Relaxed point defects in MgZn3Se4 (P-43m)

Each is one defect in a periodic cell, named by the atoms that it adds and removes. Nearby atoms may have rearranged, and its site needn't be the most stable one. Unless it was free, the lattice is the bulk crystal's, which may come from another functional.

One Se vacancy (Mg6Se23Zn18, charge +2), relaxed in r2SCAN+rVV10:
47
Lattice="-5.7134 -5.7134 5.7134 -5.7134 5.7134 5.7134 -5.7134 0 -11.4268" pbc="T T T"
Se -7.186 -1.476 -9.904
Se -7.201 1.405 -7.159
Zn -8.224 -2.52 -6.083
Mg -5.681 0.019 -5.658
Zn -8.595 2.814 -5.693
Se -9.96 1.445 -4.251
Se -7.172 -1.489 -4.226
Zn -8.565 0.021 -2.866
Zn -2.852 -0.005 -2.852
Zn -11.394 2.814 -2.879
Zn -5.688 2.841 -2.84
Zn -11.792 -2.525 -2.523
Se -7.188 -4.225 -1.481
Se -15.624 -1.477 -1.479
Se -9.936 -1.486 -1.475
Se -4.242 -1.462 -1.466
Se -12.861 1.407 -1.486
Se -7.186 1.47 -1.476
Se -9.995 4.222 -1.436
Zn -8.578 -2.882 0.046
Mg -11.355 0.023 0.03
Mg -5.732 -0.011 -0.026
Zn -8.543 2.844 0.034
Se -12.855 -1.495 1.412
Se -7.188 -1.456 1.449
Se -4.28 1.466 1.435
Se -9.949 -4.25 1.492
Se -9.914 1.456 1.482
Se -7.164 4.271 1.467
Zn -5.731 -2.859 2.8
Zn -2.924 0.029 2.809
Zn -11.359 2.822 2.846
Zn -5.718 2.847 2.834
Zn -8.545 -0.013 2.881
Zn -13.936 -0.365 3.185
Se -7.185 -4.193 4.245
Se -4.294 -1.451 4.222
Se -9.976 -1.444 4.248
Se -7.162 1.478 4.253
Mg -5.982 5.446 5.446
Zn -8.635 -2.86 5.702
Mg -11.419 0.022 5.718
Mg -5.716 0.023 5.714
Zn -8.571 2.852 5.7
Se -7.213 -1.447 7.136
Se -9.969 1.493 7.162
Zn -8.616 0.032 8.516

One Se vacancy (Mg6Se23Zn18, charge -2), relaxed in r2SCAN+rVV10:
47
Lattice="-5.7134 -5.7134 5.7134 -5.7134 5.7134 5.7134 -5.7134 0 -11.4268" pbc="T T T"
Zn -8.625 -0.132 -8.389
Se -7.285 1.455 -7.113
Se -9.923 -1.677 -6.96
Mg -5.7 -0.003 -5.791
Mg -11.444 -0.092 -5.659
Zn -8.599 2.895 -5.679
Zn -8.411 -3.404 -5.332
Mg -11.275 -5.306 -5.249
Se -7.125 -1.47 -4.286
Se -12.937 -1.496 -4.176
Se -9.988 1.454 -4.245
Zn -11.405 -3.501 -3.276
Zn -5.695 -2.836 -2.858
Zn -8.596 -0.083 -2.883
Zn -5.744 2.845 -2.918
Zn -11.381 2.95 -2.868
Zn -14.289 -0.003 -2.815
Zn -2.821 0.016 -2.834
Se -9.872 4.45 -1.658
Se -10.01 -1.657 -1.648
Se -7.196 -4.254 -1.546
Se -7.199 1.445 -1.484
Se -12.775 1.457 -1.538
Se -4.237 -1.445 -1.433
Se -15.764 -1.283 -1.279
Zn -8.56 -2.834 -0.077
Mg -11.366 -0.125 -0.135
Zn -8.62 2.959 -0.13
Mg -5.715 0.044 0.04
Se -9.932 -4.258 1.443
Se -12.873 -1.432 1.438
Se -9.969 1.48 1.37
Se -7.184 -1.46 1.477
Se -1.483 -1.403 1.475
Se -7.177 4.245 1.457
Se -4.267 1.464 1.577
Zn -14.357 0.647 2.163
Zn -8.591 0.048 2.831
Zn -5.725 -2.84 2.945
Zn -5.688 2.947 2.965
Se -9.98 -1.468 4.231
Se -7.161 -4.273 4.333
Se -7.164 1.453 4.282
Mg -11.461 0.023 5.673
Zn -8.577 -2.844 5.758
Zn -8.552 2.86 5.765
Se -10.007 1.472 7.192

One Se vacancy (Mg6Se23Zn18, charge -3, atomic moments summing to 0.5 μB), relaxed in r2SCAN+rVV10:
47
Lattice="-5.7134 -5.7134 5.7134 -5.7134 5.7134 5.7134 -5.7134 0 -11.4268" pbc="T T T"
Se -7.076 -1.314 -10.008
Zn -8.575 -0.046 -8.494
Se -9.908 -1.569 -7.121
Se -7.275 1.452 -7.065
Mg -11.404 -0.094 -5.684
Mg -5.769 -0.081 -5.723
Zn -8.576 2.934 -5.664
Zn -8.731 -3.572 -5.515
Mg -11.068 -5.17 -5.354
Se -7.249 -1.582 -4.304
Se -9.968 1.462 -4.255
Se -12.84 -1.562 -4.193
Zn -11.224 -3.613 -3.07
Zn -8.593 -0.093 -2.884
Zn -14.218 -0.044 -2.868
Zn -2.819 0.025 -2.856
Zn -5.786 2.874 -2.94
Zn -11.366 2.953 -2.866
Zn -5.754 -2.829 -2.841
Se -10.014 -1.597 -1.561
Se -12.767 1.453 -1.578
Se -7.214 -4.253 -1.506
Se -4.226 -1.45 -1.451
Se -7.196 1.435 -1.479
Se -9.898 4.36 -1.524
Se -15.726 -1.309 -1.348
Mg -11.433 -0.095 -0.074
Zn -8.646 2.883 -0.067
Zn -8.569 -2.84 -0.046
Mg -5.703 0.032 0.02
Se -9.976 -4.267 1.444
Se -9.994 1.452 1.445
Se -7.179 -1.452 1.477
Se -12.949 -1.365 1.512
Se -4.247 1.493 1.501
Se -7.167 4.231 1.455
Zn -14.706 0.792 2.356
Zn -5.695 -2.856 2.9
Zn -8.591 0.029 2.867
Zn -5.663 2.929 2.943
Se -9.985 -1.476 4.241
Se -7.13 -4.282 4.294
Se -7.147 1.457 4.28
Zn -8.52 -2.832 5.716
Mg -11.45 0.037 5.684
Zn -8.485 2.915 5.772
Se -9.941 1.475 7.163

One Mg vacancy (Mg5Se24Zn18, charge -2), relaxed in r2SCAN+rVV10:
47
Lattice="-5.7134 -5.7134 5.7134 -5.7134 5.7134 5.7134 -5.7134 0 -11.4268" pbc="T T T"
Zn -8.492 -0.082 -8.636
Se -7.183 1.475 -7.187
Zn -8.638 2.918 -5.812
Zn -8.654 -2.935 -5.671
Mg -5.727 0.005 -5.73
Se -10.073 -4.363 -4.368
Se -12.766 4.364 -4.371
Se -7.185 -1.481 -4.259
Se -9.962 1.478 -4.259
Zn -11.376 -2.936 -2.948
Zn -8.582 -0.002 -2.877
Zn -11.513 2.91 -2.929
Zn -5.704 -2.845 -2.844
Zn -2.777 0.067 -2.78
Se -7.177 -4.26 -1.472
Se -9.971 -1.476 -1.479
Se -4.236 -1.459 -1.456
Se -12.902 1.47 -1.482
Se -7.172 1.459 -1.46
Se -9.967 4.256 -1.479
Zn -8.567 -2.855 -0.003
Mg -11.449 0.005 -0.025
Mg -5.688 0.005 0.022
Zn -8.568 2.89 -0.003
Se -9.954 -4.261 1.467
Se -12.898 -1.461 1.453
Se -7.166 -1.475 1.475
Se -9.962 1.458 1.455
Se -4.228 1.47 1.474
Se -7.166 4.254 1.475
Zn -11.426 -2.845 2.837
Zn -14.351 0.067 2.776
Zn -5.758 -2.937 2.94
Zn -8.553 0 2.874
Zn -5.615 2.91 2.918
Se -4.24 -1.46 4.24
Se -9.95 -1.479 4.255
Se -7.169 1.48 4.251
Se -7.057 -4.364 4.364
Se -4.373 4.368 4.366
Zn -8.478 -2.935 5.664
Mg -11.408 0.004 5.727
Mg -5.712 -0.006 5.71
Zn -8.5 2.915 5.803
Se -7.182 -1.46 7.183
Se -9.951 1.473 7.185
Zn -8.642 -0.082 8.634

One Mg vacancy (Mg5Se24Zn18, charge -1, atomic moments summing to 0.7 μB), relaxed in r2SCAN+rVV10:
47
Lattice="-5.7134 -5.7134 5.7134 -5.7134 5.7134 5.7134 -5.7134 0 -11.4268" pbc="T T T"
Se -7.1 -1.322 -10.032
Zn -8.545 -0.033 -8.592
Se -7.209 1.49 -7.166
Zn -8.629 2.956 -5.767
Zn -8.649 -2.953 -5.698
Mg -5.746 -0.001 -5.72
Se -10.063 -4.4 -4.352
Se -12.875 -1.479 -4.253
Se -7.21 -1.504 -4.27
Se -9.957 1.492 -4.265
Zn -11.396 -2.961 -2.932
Zn -8.582 -0.008 -2.879
Zn -11.447 2.931 -2.92
Zn -2.804 0.042 -2.816
Se -7.172 -4.262 -1.467
Se -9.971 -1.499 -1.497
Se -4.26 -1.447 -1.473
Se -7.174 1.447 -1.465
Se -12.882 1.494 -1.508
Se -9.96 4.264 -1.461
Zn -8.569 -2.862 -0.002
Mg -11.432 0.004 -0.04
Mg -5.706 0.001 0.04
Zn -8.564 2.864 -0.005
Se -9.962 -4.266 1.464
Se -7.164 -1.506 1.499
Se -12.88 -1.448 1.465
Se -9.956 1.449 1.458
Se -4.253 1.494 1.497
Se -7.17 4.262 1.455
Zn -11.422 -2.855 2.848
Zn -14.327 0.047 2.808
Zn -5.732 -2.971 2.928
Zn -8.552 -0.006 2.875
Zn -11.426 2.855 2.856
Zn -5.662 2.949 2.916
Se -4.257 -1.481 4.246
Se -9.929 -1.498 4.263
Se -7.168 1.498 4.252
Se -7.079 -4.401 4.353
Zn -8.487 -2.945 5.687
Mg -11.39 0.003 5.716
Mg -5.712 0.008 5.711
Zn -8.51 2.951 5.741
Se -9.916 1.49 7.162
Zn -8.593 -0.051 8.594
Se -10.049 -1.303 10.048

One Zn vacancy (Mg6Se24Zn17, charge -2), relaxed in r2SCAN+rVV10:
47
Lattice="-5.7134 -5.7134 5.7134 -5.7134 5.7134 5.7134 -5.7134 0 -11.4268" pbc="T T T"
Se -7.182 -1.443 -9.954
Zn -8.539 0.036 -8.465
Se -7.118 1.528 -7.261
Se -9.966 -1.472 -7.144
Mg -5.776 0.053 -5.776
Zn -8.529 2.76 -5.783
Mg -11.362 -5.66 -5.65
Zn -8.614 -2.949 -5.646
Mg -11.473 -0.05 -5.645
Se -7.168 -1.447 -4.264
Se -10.024 -4.18 -4.166
Se -12.847 -1.518 -4.187
Se -9.962 1.464 -4.248
Zn -5.737 -2.852 -2.876
Zn -2.855 0.016 -2.857
Zn -11.425 2.852 -2.855
Zn -8.616 -0.051 -2.801
Se -7.173 -4.252 -1.469
Se -10.002 -1.517 -1.527
Se -4.252 -1.463 -1.463
Se -12.893 1.464 -1.465
Se -7.164 1.472 -1.473
Se -9.954 4.273 -1.474
Se -15.684 -1.446 -1.447
Zn -8.61 -2.783 -0.064
Mg -11.381 -0.051 -0.069
Mg -5.714 0.015 0.009
Zn -8.582 2.86 -0.024
Se -9.953 -4.252 1.443
Se -12.89 -1.471 1.43
Se -7.169 -1.467 1.47
Se -9.969 1.461 1.453
Se -4.252 1.462 1.468
Se -7.174 4.249 1.46
Zn -14.312 0.044 2.748
Zn -11.43 -2.851 2.818
Zn -5.708 -2.853 2.892
Zn -8.569 0.002 2.856
Zn -5.686 2.865 2.872
Se -9.97 -1.465 4.242
Se -7.185 -4.25 4.272
Se -7.167 1.462 4.257
Mg -11.424 0.014 5.705
Zn -8.554 2.862 5.732
Zn -8.528 -2.781 5.778
Se -9.971 1.473 7.184
Zn -8.521 -0.053 8.512

One interstitial Se atom (Mg6Se25Zn18, charge -2), loosely relaxed in r2SCAN+rVV10:
49
Lattice="-5.7134 -5.7134 5.7134 -5.7134 5.7134 5.7134 -5.7134 0 -11.4268" pbc="T T T"
Zn -8.523 0.03 -8.587
Se -7.203 1.541 -7.155
Zn -8.575 -2.802 -5.716
Mg -5.691 0.068 -5.739
Zn -8.544 2.977 -5.687
Se -9.934 1.535 -4.274
Se -7.166 -1.377 -4.246
Se -10.099 -3.921 -4.109
Se -12.94 -1.29 -4.133
Zn -11.364 3.087 -2.999
Zn -5.711 -2.827 -2.896
Zn -2.692 -0.067 -2.834
Zn -8.614 0.028 -2.843
Zn -11.494 -2.625 -2.725
Zn -14.464 -0.034 -2.608
Zn -5.425 2.556 -2.502
Se -12.764 1.788 -1.615
Se -9.913 4.419 -1.59
Se -7.17 -4.214 -1.511
Se -4.193 -1.497 -1.507
Se -10.003 -1.319 -1.32
Se -7.198 1.332 -1.332
Mg -16.842 0.007 -0.078
Zn -8.74 2.848 -0.148
Zn -8.601 -2.865 -0.021
Se -14.284 -0.366 0.009
Mg -5.708 -0.172 0.003
Mg -11.729 0.002 0.075
Se -1.426 -1.318 1.31
Se -4.226 1.34 1.336
Se -7.298 4.2 1.255
Se -10.06 1.451 1.402
Se -9.834 -4.359 1.511
Se -7.23 -1.502 1.5
Se -12.398 -1.761 1.887
Zn -5.992 2.583 2.499
Zn -14.104 -0.043 2.598
Zn -8.732 -0.071 2.824
Zn -5.708 -2.827 2.886
Se -4.732 3.967 3.833
Se -4.262 -1.373 4.239
Se -7.301 1.359 4.184
Se -7.079 -4.259 4.301
Se -9.842 -1.519 4.446
Mg -11.426 0.023 5.705
Mg -5.737 0.073 5.728
Zn -8.535 2.847 5.72
Zn -8.397 -2.866 5.854
Se -9.97 1.5 7.207

One interstitial Se atom (Mg6Se25Zn18, charge -1, atomic moments summing to 0.7 μB), relaxed in r2SCAN+rVV10:
49
Lattice="-5.7134 -5.7134 5.7134 -5.7134 5.7134 5.7134 -5.7134 0 -11.4268" pbc="T T T"
Zn -8.462 -0.015 -8.592
Se -9.901 -1.406 -7.176
Se -7.074 1.399 -7.144
Zn -8.52 -2.814 -5.7
Mg -5.654 -0.023 -5.608
Zn -8.277 2.62 -5.405
Se -9.885 -4.181 -4.174
Se -7.172 -1.454 -4.165
Se -12.806 -1.43 -4.198
Se -9.959 1.418 -4.196
Zn -11.365 3.053 -3
Zn -2.773 0.017 -2.865
Zn -14.183 0.164 -2.931
Zn -11.354 -2.831 -2.789
Zn -8.608 -0.055 -2.766
Zn -5.556 2.763 -2.504
Se -12.773 1.737 -1.577
Se -4.252 -1.403 -1.532
Se -9.978 4.316 -1.492
Se -7.114 -4.25 -1.267
Se -10.028 -1.419 -1.325
Se -7.21 1.365 -1.348
Se -14.45 -0.975 -0.619
Mg -16.825 0.036 -0.213
Zn -8.857 2.682 -0.095
Mg -11.83 -0.094 -0.025
Zn -8.589 -2.825 0.074
Mg -5.7 -0.084 0.058
Se -1.306 -1.278 1.279
Se -7.502 4.106 1.279
Se -10.181 1.332 1.447
Se -4.187 1.398 1.436
Se -9.95 -4.215 1.568
Se -7.222 -1.426 1.552
Se -12.698 -1.596 1.869
Zn -5.923 2.651 2.59
Zn -5.674 -2.804 2.868
Zn -8.7 0.003 2.893
Zn -11.448 2.807 2.927
Zn -14.176 0.045 2.954
Se -7.208 1.444 4.228
Se -7.139 -4.171 4.284
Se -9.938 -1.389 4.487
Zn -8.462 3.056 5.597
Mg -5.694 0.019 5.69
Zn -8.483 -2.822 5.787
Mg -11.394 -0.022 6.105
Se -9.824 1.763 7.082
Se -10.754 -0.929 8.787

One interstitial Mg atom (Mg7Se24Zn18, charge +2), loosely relaxed in r2SCAN+rVV10:
49
Lattice="-5.7134 -5.7134 5.7134 -5.7134 5.7134 5.7134 -5.7134 0 -11.4268" pbc="T T T"
Se -7.179 -1.461 -9.951
Se -7.222 1.431 -7.164
Zn -8.577 -2.853 -5.909
Mg -5.662 0.053 -5.771
Zn -8.599 2.864 -5.737
Se -9.991 -4.277 -4.277
Se -7.152 -1.447 -4.272
Se -9.988 1.484 -4.279
Se -4.268 1.433 -4.213
Zn -11.631 -2.86 -2.871
Mg -8.572 -2.861 -2.858
Zn -8.572 0.179 -2.857
Zn -11.443 2.854 -2.882
Zn -2.83 -0.006 -2.837
Zn -5.699 2.854 -2.832
Se -12.875 1.433 -1.501
Se -7.151 -4.276 -1.437
Se -9.994 -1.447 -1.444
Se -4.216 -1.441 -1.427
Se -7.154 1.482 -1.436
Se -9.986 4.201 -1.44
Mg -5.695 0.01 0.016
Zn -8.545 2.86 0.022
Mg -11.481 0.054 0.058
Zn -8.572 -2.849 0.192
Se -12.87 -1.512 1.441
Se -7.152 -1.434 1.488
Se -9.923 1.434 1.452
Se -4.25 1.481 1.461
Se -7.184 4.252 1.476
Zn -2.881 -0.005 2.816
Zn -5.715 -2.866 2.855
Zn -14.283 -0.189 2.857
Zn -8.547 -0.004 2.895
Zn -5.714 2.849 2.855
Zn -11.23 2.859 2.87
Se -7.178 -4.231 4.243
Se -9.964 -1.46 4.238
Se -4.279 -1.434 4.224
Se -7.177 1.481 4.251
Mg -5.788 5.648 5.638
Zn -8.591 -2.869 5.694
Mg -5.735 0.01 5.698
Zn -8.551 2.845 5.729
Mg -11.357 -0.065 5.789
Se -7.213 -1.443 7.139
Se -9.963 1.482 7.182
Zn -8.598 -0.007 8.548
Se -9.96 -1.46 9.949

One interstitial Mg atom (Mg7Se24Zn18, charge +1, atomic moments summing to 0.6 μB), loosely relaxed in r2SCAN+rVV10:
49
Lattice="-5.7134 -5.7134 5.7134 -5.7134 5.7134 5.7134 -5.7134 0 -11.4268" pbc="T T T"
Se -7.175 -1.452 -9.945
Se -7.237 1.41 -7.167
Zn -8.564 -2.857 -5.908
Mg -5.673 0.044 -5.769
Zn -8.596 2.856 -5.751
Se -9.995 -4.278 -4.291
Se -7.162 -1.436 -4.266
Se -10 1.513 -4.285
Se -4.273 1.407 -4.201
Zn -11.631 -2.856 -2.871
Mg -8.575 -2.873 -2.857
Zn -8.572 0.198 -2.856
Zn -11.447 2.853 -2.868
Zn -2.83 -0.011 -2.829
Se -12.873 1.41 -1.518
Se -7.144 -4.272 -1.428
Se -9.986 -1.439 -1.444
Se -4.196 -1.435 -1.402
Se -7.143 1.512 -1.428
Se -9.99 4.184 -1.427
Mg -5.704 0.013 0.01
Zn -8.549 2.855 0.034
Mg -11.471 0.052 0.056
Zn -8.58 -2.855 0.193
Se -12.861 -1.533 1.423
Se -7.144 -1.433 1.498
Se -9.906 1.416 1.46
Se -4.255 1.486 1.452
Se -7.176 4.256 1.481
Zn -2.894 -0.004 2.813
Zn -11.407 -2.862 2.868
Zn -5.713 -2.866 2.856
Zn -14.28 -0.196 2.853
Zn -8.535 -0.003 2.9
Zn -5.714 2.849 2.856
Zn -11.227 2.869 2.868
Se -7.176 -4.235 4.242
Se -9.971 -1.452 4.233
Se -4.287 -1.431 4.218
Se -7.172 1.487 4.263
Mg -5.778 5.658 5.648
Zn -8.597 -2.865 5.678
Mg -5.727 0.012 5.708
Zn -8.546 2.849 5.744
Mg -11.368 -0.054 5.778
Se -7.234 -1.44 7.117
Se -9.968 1.481 7.18
Zn -8.6 -0.011 8.537
Se -9.968 -1.457 9.945

Se in place of one Mg atom (Mg5Se25Zn18, charge -2), loosely relaxed in r2SCAN+rVV10:
48
Lattice="-5.7134 -5.7134 5.7134 -5.7134 5.7134 5.7134 -5.7134 0 -11.4268" pbc="T T T"
Se -7.186 1.496 -7.251
Zn -8.452 -2.597 -6.026
Zn -8.666 2.869 -5.854
Mg -5.625 0.109 -5.819
Se -10.788 -5.351 -4.333
Se -7.053 -1.287 -4.303
Se -9.968 1.433 -4.284
Se -9.428 -3.391 -4.034
Zn -11.472 -2.725 -2.887
Zn -8.586 -0.006 -2.865
Zn -11.511 2.791 -2.918
Zn -5.738 2.838 -2.885
Zn -5.825 -2.865 -2.846
Zn -2.789 0.021 -2.81
Se -7.285 -4.351 -1.511
Se -4.273 -1.505 -1.5
Se -12.963 1.398 -1.524
Se -7.174 1.437 -1.451
Se -10.036 4.051 -1.354
Se -10.007 -1.331 -1.345
Zn -8.579 -2.86 -0.05
Mg -5.697 -0.046 -0.014
Mg -11.542 0.061 0.081
Zn -8.583 2.757 0.075
Se -12.951 -1.536 1.438
Se -7.181 -1.501 1.434
Se -4.222 1.452 1.365
Se -9.926 -4.237 1.471
Se -10.018 1.426 1.542
Se -7.2 4.198 1.459
Zn -14.584 -0.242 2.736
Zn -2.749 -0.026 2.663
Zn -8.588 -0.076 2.847
Zn -5.633 2.833 2.823
Zn -5.782 -2.967 2.858
Se -4.284 -1.365 4.048
Se -9.988 -1.506 4.237
Se -7.175 1.405 4.177
Se -7.058 -4.385 4.312
Se -4.405 4.264 4.269
Zn -8.494 -2.954 5.577
Mg -11.497 -0.042 5.676
Mg -5.704 -0.03 5.673
Zn -8.594 2.763 5.661
Se -7.242 -1.443 7.102
Se -10.023 1.404 7.122
Se -7.19 4.12 7.062
Zn -8.724 -0.125 8.567

Se in place of one Mg atom (Mg5Se25Zn18, charge -4), loosely relaxed in r2SCAN+rVV10:
48
Lattice="-5.7134 -5.7134 5.7134 -5.7134 5.7134 5.7134 -5.7134 0 -11.4268" pbc="T T T"
Zn -8.503 -0.056 -8.58
Se -9.906 -1.441 -7.108
Se -7.02 1.337 -7.145
Zn -8.681 -2.989 -5.651
Mg -5.638 -0.141 -5.684
Mg -11.429 -0.015 -5.699
Zn -8.341 2.712 -5.675
Se -10.131 -4.42 -4.391
Se -7.193 -1.573 -4.285
Se -9.917 1.405 -4.22
Se -12.808 -1.44 -4.143
Se -12.725 4.172 -3.955
Zn -11.335 -2.98 -2.906
Zn -8.533 -0.081 -2.898
Zn -14.337 -0.072 -2.774
Zn -2.801 0.111 -2.808
Zn -11.433 2.706 -2.691
Se -4.403 -1.565 -1.574
Se -7.101 1.374 -1.553
Se -7.318 -4.302 -1.474
Se -9.964 -1.483 -1.487
Se -9.897 4.13 -1.431
Se -15.353 -1.585 -1.264
Se -12.897 1.357 -1.332
Mg -5.502 0.094 -0.059
Zn -8.501 2.689 -0.067
Zn -8.547 -2.793 0.018
Mg -11.417 -0.094 0.05
Se -7.087 -1.303 1.26
Se -7.254 4.155 1.305
Se -10.012 -4.226 1.415
Se -9.945 1.37 1.468
Se -12.849 -1.494 1.565
Se -4.226 1.504 1.594
Zn -14.435 -0.014 2.768
Zn -5.582 -2.85 2.865
Zn -8.531 -0.169 2.904
Zn -11.509 2.711 2.855
Zn -11.341 -2.794 2.951
Zn -5.918 3.323 3.263
Se -7.699 -3.204 3.769
Se -7.173 1.385 4.25
Se -10.149 -1.262 4.393
Se -6.885 5.249 4.474
Zn -8.125 3.356 5.454
Zn -8.561 -2.819 5.897
Mg -11.546 0.156 5.888
Se -9.865 1.495 7.209

Se in place of one Mg atom (Mg5Se25Zn18, charge +3, atomic moments summing to 0.7 μB), relaxed in r2SCAN+rVV10:
48
Lattice="-5.7134 -5.7134 5.7134 -5.7134 5.7134 5.7134 -5.7134 0 -11.4268" pbc="T T T"
Se -7.202 1.481 -7.142
Zn -8.517 -2.817 -5.808
Mg -5.738 -0.011 -5.66
Zn -8.528 2.822 -5.586
Se -9.951 -4.26 -4.251
Se -9.97 1.427 -4.258
Se -7.224 -1.505 -4.244
Zn -2.942 -0.125 -2.93
Zn -11.502 -2.83 -2.8
Zn -8.563 -0.014 -2.84
Zn -11.297 2.828 -2.825
Zn -5.723 2.828 -2.839
Se -7.198 -4.254 -1.508
Se -9.95 -1.517 -1.494
Se -4.312 -1.454 -1.464
Se -12.859 1.488 -1.506
Se -7.197 1.456 -1.465
Se -9.983 4.272 -1.436
Zn -8.581 -2.907 -0.01
Mg -11.381 -0.006 -0.034
Mg -5.776 -0.008 0.023
Se -0.015 -0.008 -0.004
Zn -8.578 2.838 -0.011
Se -12.847 -1.456 1.448
Se -7.173 4.269 1.421
Se -9.96 -4.256 1.492
Se -7.211 -1.521 1.479
Se -1.478 -1.456 1.453
Se -9.956 1.458 1.451
Se -4.295 1.488 1.488
Zn -5.652 -2.826 2.782
Zn -8.589 -0.015 2.826
Zn -11.432 2.829 2.821
Zn -5.851 2.831 2.81
Zn -14.214 -0.124 2.913
Zn -2.917 0.111 2.907
Se -7.207 -4.255 4.234
Se -9.937 -1.501 4.227
Se -4.243 -1.467 4.213
Se -7.183 1.43 4.243
Mg -11.422 -0.008 5.647
Zn -8.63 2.824 5.563
Mg -5.723 -0.016 5.708
Zn -8.643 -2.814 5.788
Se -9.951 1.485 7.124
Se -7.201 -1.471 7.199
Zn -8.527 0.109 8.503
Se -9.96 -1.458 9.956

Se in place of one Mg atom (Mg5Se25Zn18, charge +1, atomic moments summing to 0.7 μB), relaxed in r2SCAN+rVV10:
48
Lattice="-5.7134 -5.7134 5.7134 -5.7134 5.7134 5.7134 -5.7134 0 -11.4268" pbc="T T T"
Zn -8.595 0.066 -8.525
Se -9.949 -1.457 -7.176
Se -7.174 1.482 -7.166
Zn -8.574 -2.862 -5.701
Mg -5.733 -0.013 -5.708
Zn -8.506 2.831 -5.618
Se -9.976 -4.252 -4.263
Se -9.956 1.443 -4.254
Se -12.889 -1.459 -4.237
Se -7.188 -1.472 -4.241
Se -12.96 4.144 -4.142
Zn -11.415 -2.864 -2.861
Zn -2.902 -0.012 -2.909
Zn -14.235 0.069 -2.891
Zn -8.556 -0.008 -2.839
Zn -11.326 2.807 -2.79
Zn -5.713 2.848 -2.848
Se -7.191 -4.244 -1.484
Se -15.576 -1.552 -1.534
Se -9.962 -1.47 -1.474
Se -4.247 -1.458 -1.472
Se -12.881 1.476 -1.455
Se -7.179 1.47 -1.46
Se -9.948 4.264 -1.443
Zn -8.577 -2.866 -0.014
Mg -11.414 -0.007 -0.004
Mg -5.733 -0.014 -0.019
Zn -8.565 2.847 0.012
Se -9.986 -4.241 1.445
Se -4.261 1.446 1.449
Se -7.188 -1.47 1.456
Se -12.871 -1.442 1.484
Se -9.962 1.461 1.463
Se -7.174 4.256 1.467
Zn -5.655 -2.799 2.804
Zn -14.301 0.002 2.844
Zn -8.576 -0.005 2.844
Zn -11.426 2.849 2.849
Zn -5.749 2.821 2.819
Se -7.264 -4.13 4.158
Se -9.963 -1.461 4.245
Se -7.18 1.461 4.248
Se -6.018 5.405 5.419
Mg -11.457 -0.007 5.683
Mg -5.72 -0.003 5.707
Zn -8.616 2.82 5.675
Zn -8.62 -2.802 5.769
Se -9.984 1.445 7.162

Se in place of one Mg atom (Mg5Se25Zn18, charge -1, atomic moments summing to 0.7 μB), loosely relaxed in r2SCAN+rVV10:
48
Lattice="-5.7134 -5.7134 5.7134 -5.7134 5.7134 5.7134 -5.7134 0 -11.4268" pbc="T T T"
Se -7.143 1.435 -7.277
Zn -8.507 -2.622 -5.86
Mg -5.644 0.067 -5.76
Zn -8.578 2.802 -5.827
Se -7.103 -1.344 -4.269
Se -9.975 1.461 -4.274
Se -9.647 -3.627 -3.951
Zn -8.573 0.038 -2.868
Zn -11.523 2.801 -2.881
Zn -5.687 2.825 -2.869
Zn -5.785 -2.877 -2.836
Zn -11.55 -2.63 -2.805
Zn -2.794 0.038 -2.804
Se -4.278 -1.474 -1.501
Se -12.988 1.436 -1.454
Se -7.17 1.467 -1.457
Se -9.97 -1.351 -1.392
Se -10.025 4.15 -1.439
Zn -8.551 -2.892 -0.065
Mg -5.713 -0.028 -0.011
Mg -11.488 0.057 0.048
Zn -8.576 2.838 0.022
Se -16.296 0.057 0.853
Se -12.87 -1.562 1.408
Se -7.202 -1.482 1.429
Se -4.248 1.462 1.397
Se -9.916 -4.247 1.46
Se -9.993 1.473 1.487
Se -7.197 4.237 1.457
Zn -14.472 -0.23 2.675
Zn -2.825 -0.031 2.712
Zn -8.608 -0.047 2.829
Zn -5.737 2.802 2.808
Zn -5.83 -2.926 2.885
Se -4.295 -1.398 4.136
Se -9.978 -1.483 4.242
Se -12.942 1.359 4.194
Se -7.215 1.421 4.206
Se -4.314 4.157 4.22
Se -7.091 -4.357 4.328
Zn -8.52 -2.932 5.606
Mg -11.457 -0.019 5.697
Mg -5.727 0.004 5.691
Zn -8.631 2.804 5.667
Se -7.272 -1.399 7.132
Se -7.21 4.148 7.104
Se -10.035 1.46 7.164
Zn -8.715 -0.035 8.583

Se in place of one Mg atom (Mg5Se25Zn18, charge -3, atomic moments summing to 0.7 μB), loosely relaxed in r2SCAN+rVV10:
48
Lattice="-5.7134 -5.7134 5.7134 -5.7134 5.7134 5.7134 -5.7134 0 -11.4268" pbc="T T T"
Se -7.017 -1.377 -9.794
Zn -8.511 -0.043 -8.523
Se -9.942 -1.403 -7.081
Se -7.029 1.363 -7.123
Se -9.721 4.071 -6.936
Mg -5.631 -0.111 -5.672
Mg -11.466 0.02 -5.658
Zn -8.666 -2.942 -5.634
Zn -8.365 2.698 -5.619
Se -10.108 -4.384 -4.384
Se -7.17 -1.558 -4.261
Se -9.939 1.411 -4.185
Se -12.836 -1.345 -4.032
Zn -2.871 -0.262 -3.043
Zn -11.341 -2.963 -2.898
Zn -8.565 -0.113 -2.895
Zn -11.522 2.771 -2.803
Zn -14.45 -0.016 -2.671
Se -7.102 1.326 -1.573
Se -4.385 -1.542 -1.514
Se -9.959 4.152 -1.484
Se -7.267 -4.315 -1.446
Se -9.948 -1.511 -1.441
Se -12.916 1.421 -1.352
Zn -8.595 2.638 -0.194
Zn -8.51 -2.825 0.044
Mg -11.471 -0.1 0.016
Mg -5.593 0.063 0.014
Se -7.215 3.97 1.181
Se -7.13 -1.349 1.421
Se -9.993 1.384 1.434
Se -9.931 -4.271 1.461
Se -12.829 -1.513 1.592
Se -4.22 1.503 1.578
Zn -14.416 0.006 2.776
Zn -5.657 -2.821 2.938
Zn -8.57 0.001 2.896
Zn -11.492 2.719 2.87
Zn -11.299 -2.833 2.971
Zn -5.69 3.039 3.016
Se -7.625 -3.504 4.082
Se -6.685 5.391 4.1
Se -7.174 1.473 4.276
Se -10.058 -1.269 4.375
Zn -7.957 3.588 5.291
Mg -11.514 0.107 5.922
Zn -8.598 -2.627 6.007
Se -9.943 1.511 7.284
